Relaxed crystal structures

GeNb4Se8 (R3m), relaxed in r2SCAN+rVV10:
{"group": "R3m", "cell": {"a": 6.969, "c": 20.6}, "sites": [["Ge", "3a", 0, 0, 0.1555], ["Nb", "3a", 0, 0, -0.0009], ["Nb", "9b", 0.5089, 0.4911, -0.002], ["Se", "9b", 0.1712, 0.8288, 0.0784], ["Se", "9b", 0.1663, 0.8337, 0.9195], ["Se", "3a", 0, 0, 0.7491], ["Se", "3a", 0, 0, 0.5805]]}

Na2NbSe2 (R3m), relaxed in r2SCAN+rVV10:
{"group": "R3m", "cell": {"a": 3.55, "c": 32.105}, "sites": [["Nb", "3a", 0, 0, 0], ["Na", "3a", 0, 0, 0.1158], ["Na", "3a", 0, 0, 0.8841], ["Se", "3a", 0, 0, 0.7178], ["Se", "3a", 0, 0, 0.6155]]}

K2NbSe2 (R3m), relaxed in r2SCAN+rVV10:
{"group": "R3m", "cell": {"a": 3.656, "c": 36.294}, "sites": [["Nb", "3a", 0, 0, 0], ["K", "3a", 0, 0, 0.1106], ["K", "3a", 0, 0, 0.8894], ["Se", "3a", 0, 0, 0.711], ["Se", "3a", 0, 0, 0.6223]]}

GeNb4Se8 (P63mc), relaxed in r2SCAN+rVV10:
{"group": "P6_3mc", "cell": {"a": 6.956, "c": 14.559}, "sites": [["Ge", "2b", "1/3", "2/3", 0.2253], ["Nb", "2b", "1/3", "2/3", 0.0061], ["Nb", "6c", 0.8422, 0.1578, 0.0055], ["Se", "6c", 0.504, 0.496, 0.1194], ["Se", "6c", 0.5003, 0.4997, 0.8945], ["Se", "2a", 0, 0, 0.1249], ["Se", "2a", 0, 0, 0.8867]]}

Tl2NbSe2 (R3m), relaxed in r2SCAN+rVV10:
{"group": "R3m", "cell": {"a": 3.444, "c": 37.042}, "sites": [["Nb", "3a", 0, 0, 0.6667], ["Tl", "3a", 0, 0, 0.1246], ["Tl", "3a", 0, 0, 0.8751], ["Se", "3a", 0, 0, 0.0448], ["Se", "3a", 0, 0, 0.9552]]}

Tl2NbSe2 (R3m), relaxed in r2SCAN+rVV10:
{"group": "R3m", "cell": {"a": 3.478, "c": 34.73}, "sites": [["Nb", "3a", 0, 0, 0], ["Tl", "3a", 0, 0, 0.124], ["Tl", "3a", 0, 0, 0.8756], ["Se", "3a", 0, 0, 0.7144], ["Se", "3a", 0, 0, 0.6187]]}

Tl3Nb2Se4 (R-3m), relaxed in r2SCAN+rVV10:
{"group": "R-3m", "cell": {"a": 3.454, "c": 65.327}, "sites": [["Tl", "3a", 0, 0, 0], ["Tl", "6c", 0, 0, 0.1437], ["Nb", "6c", 0, 0, 0.7398], ["Se", "6c", 0, 0, 0.0478], ["Se", "6c", 0, 0, 0.0985]]}

TlNbSe2 (P-6m2), relaxed in r2SCAN+rVV10:
{"group": "P-6m2", "cell": {"a": 3.456, "c": 9.521}, "sites": [["Tl", "1a", 0, 0, 0], ["Nb", "1d", "1/3", "2/3", 0.5], ["Se", "2g", 0, 0, 0.3261]]}

Tl3Nb2Se4 (R3m), relaxed in r2SCAN+rVV10:
{"group": "R3m", "cell": {"a": 3.479, "c": 62.213}, "sites": [["Tl", "3a", 0, 0, 0.6667], ["Tl", "3a", 0, 0, 0.1427], ["Tl", "3a", 0, 0, 0.8574], ["Nb", "3a", 0, 0, 0.7352], ["Nb", "3a", 0, 0, 0.5984], ["Se", "3a", 0, 0, 0.0418], ["Se", "3a", 0, 0, 0.9585], ["Se", "3a", 0, 0, 0.0949], ["Se", "3a", 0, 0, 0.9053]]}

Tl5Nb3Se6 (P31m), relaxed in r2SCAN+rVV10:
{"group": "P31m", "cell": {"a": 6.017, "c": 11.485}, "sites": [["Nb", "1a", 0, 0, 0], ["Nb", "2b", "1/3", "2/3", 0.001], ["Se", "3c", 0.3293, 0, 0.1457], ["Se", "3c", 0.3335, 0, 0.8576], ["Tl", "2b", "1/3", "2/3", 0.3515], ["Tl", "3c", 0.3253, 0, 0.6036]]}

Pb2NbSe2 (R3m), relaxed in r2SCAN+rVV10:
{"group": "R3m", "cell": {"a": 3.476, "c": 36.368}, "sites": [["Nb", "3a", 0, 0, 0.6667], ["Pb", "3a", 0, 0, 0.126], ["Pb", "3a", 0, 0, 0.8744], ["Se", "3a", 0, 0, 0.0451], ["Se", "3a", 0, 0, 0.955]]}

Tl11Nb8Se16 (R3m), relaxed in r2SCAN+rVV10:
{"group": "R3m", "cell": {"a": 6.954, "c": 61.873}, "sites": [["Tl", "3a", 0, 0, 0.6667], ["Tl", "9b", 0.1673, 0.8327, 0.0022], ["Tl", "3a", 0, 0, 0.1441], ["Tl", "9b", 0.5025, 0.4975, 0.1452], ["Tl", "9b", 0.4997, 0.5003, 0.859], ["Nb", "3a", 0, 0, 0.7373], ["Nb", "9b", 0.1676, 0.8324, 0.0705], ["Nb", "3a", 0, 0, 0.5998], ["Nb", "9b", 0.1623, 0.8377, 0.9328], ["Se", "3a", 0, 0, 0.0437], ["Se", "9b", 0.5006, 0.4994, 0.0436], ["Se", "3a", 0, 0, 0.9604], ["Se", "9b", 0.4989, 0.5011, 0.9596], ["Se", "3a", 0, 0, 0.0968], ["Se", "9b", 0.4999, 0.5001, 0.0972], ["Se", "3a", 0, 0, 0.9051], ["Se", "9b", 0.5, 0.5, 0.9066]]}

Tl5Nb4Se8 (Pm), relaxed in r2SCAN+rVV10:
{"group": "Pm", "cell": {"a": 6.044, "b": 3.493, "c": 19.862, "beta": 89.66}, "sites": [["Tl", "1a", 0, 0, 0], ["Tl", "1b", 0.5015, 0.5, -0.0021], ["Tl", "1a", 0.0057, 0, 0.4118], ["Tl", "1a", 0.3418, 0, 0.5545], ["Tl", "1b", 0.8331, 0.5, 0.5573], ["Nb", "1a", 0.0006, 0, 0.2134], ["Nb", "1b", 0.4932, 0.5, 0.213], ["Nb", "1a", 0.0053, 0, 0.7862], ["Nb", "1b", 0.5045, 0.5, 0.786], ["Se", "1a", 0.3316, 0, 0.1294], ["Se", "1b", 0.832, 0.5, 0.1306], ["Se", "1a", 0.3366, 0, 0.8697], ["Se", "1b", 0.8368, 0.5, 0.8697], ["Se", "1a", 0.3336, 0, 0.2973], ["Se", "1b", 0.8245, 0.5, 0.2959], ["Se", "1a", 0.3403, 0, 0.7031], ["Se", "1b", 0.8398, 0.5, 0.7039]]}

Pb4Nb3Se6 (P31m), relaxed in r2SCAN+rVV10:
{"group": "P31m", "cell": {"a": 6.08, "c": 10.483}, "sites": [["Nb", "1a", 0, 0, 0], ["Nb", "2b", "1/3", "2/3", -0.0011], ["Se", "3c", 0.3398, 0, 0.157], ["Se", "3c", 0.3342, 0, 0.8448], ["Pb", "1a", 0, 0, 0.3604], ["Pb", "3c", 0.391, 0, 0.5727]]}

Tl5Nb4Se8 (R3m), relaxed in r2SCAN+rVV10:
{"group": "R3m", "cell": {"a": 6.937, "c": 61.456}, "sites": [["Tl", "3a", 0, 0, 0.6668], ["Tl", "3a", 0, 0, 0.3334], ["Tl", "3a", 0, 0, 0.1432], ["Tl", "9b", 0.4988, 0.5012, 0.1416], ["Tl", "3a", 0, 0, 0.8562], ["Tl", "9b", 0.5009, 0.4991, 0.858], ["Nb", "3a", 0, 0, 0.734], ["Nb", "9b", 0.1612, 0.8388, 0.0671], ["Nb", "3a", 0, 0, 0.5993], ["Nb", "9b", 0.1597, 0.8403, 0.9329], ["Se", "3a", 0, 0, 0.039], ["Se", "9b", 0.4993, 0.5007, 0.0405], ["Se", "3a", 0, 0, 0.9613], ["Se", "9b", 0.4993, 0.5007, 0.9594], ["Se", "3a", 0, 0, 0.0948], ["Se", "9b", 0.4992, 0.5008, 0.0937], ["Se", "3a", 0, 0, 0.905], ["Se", "9b", 0.4988, 0.5012, 0.9063]]}
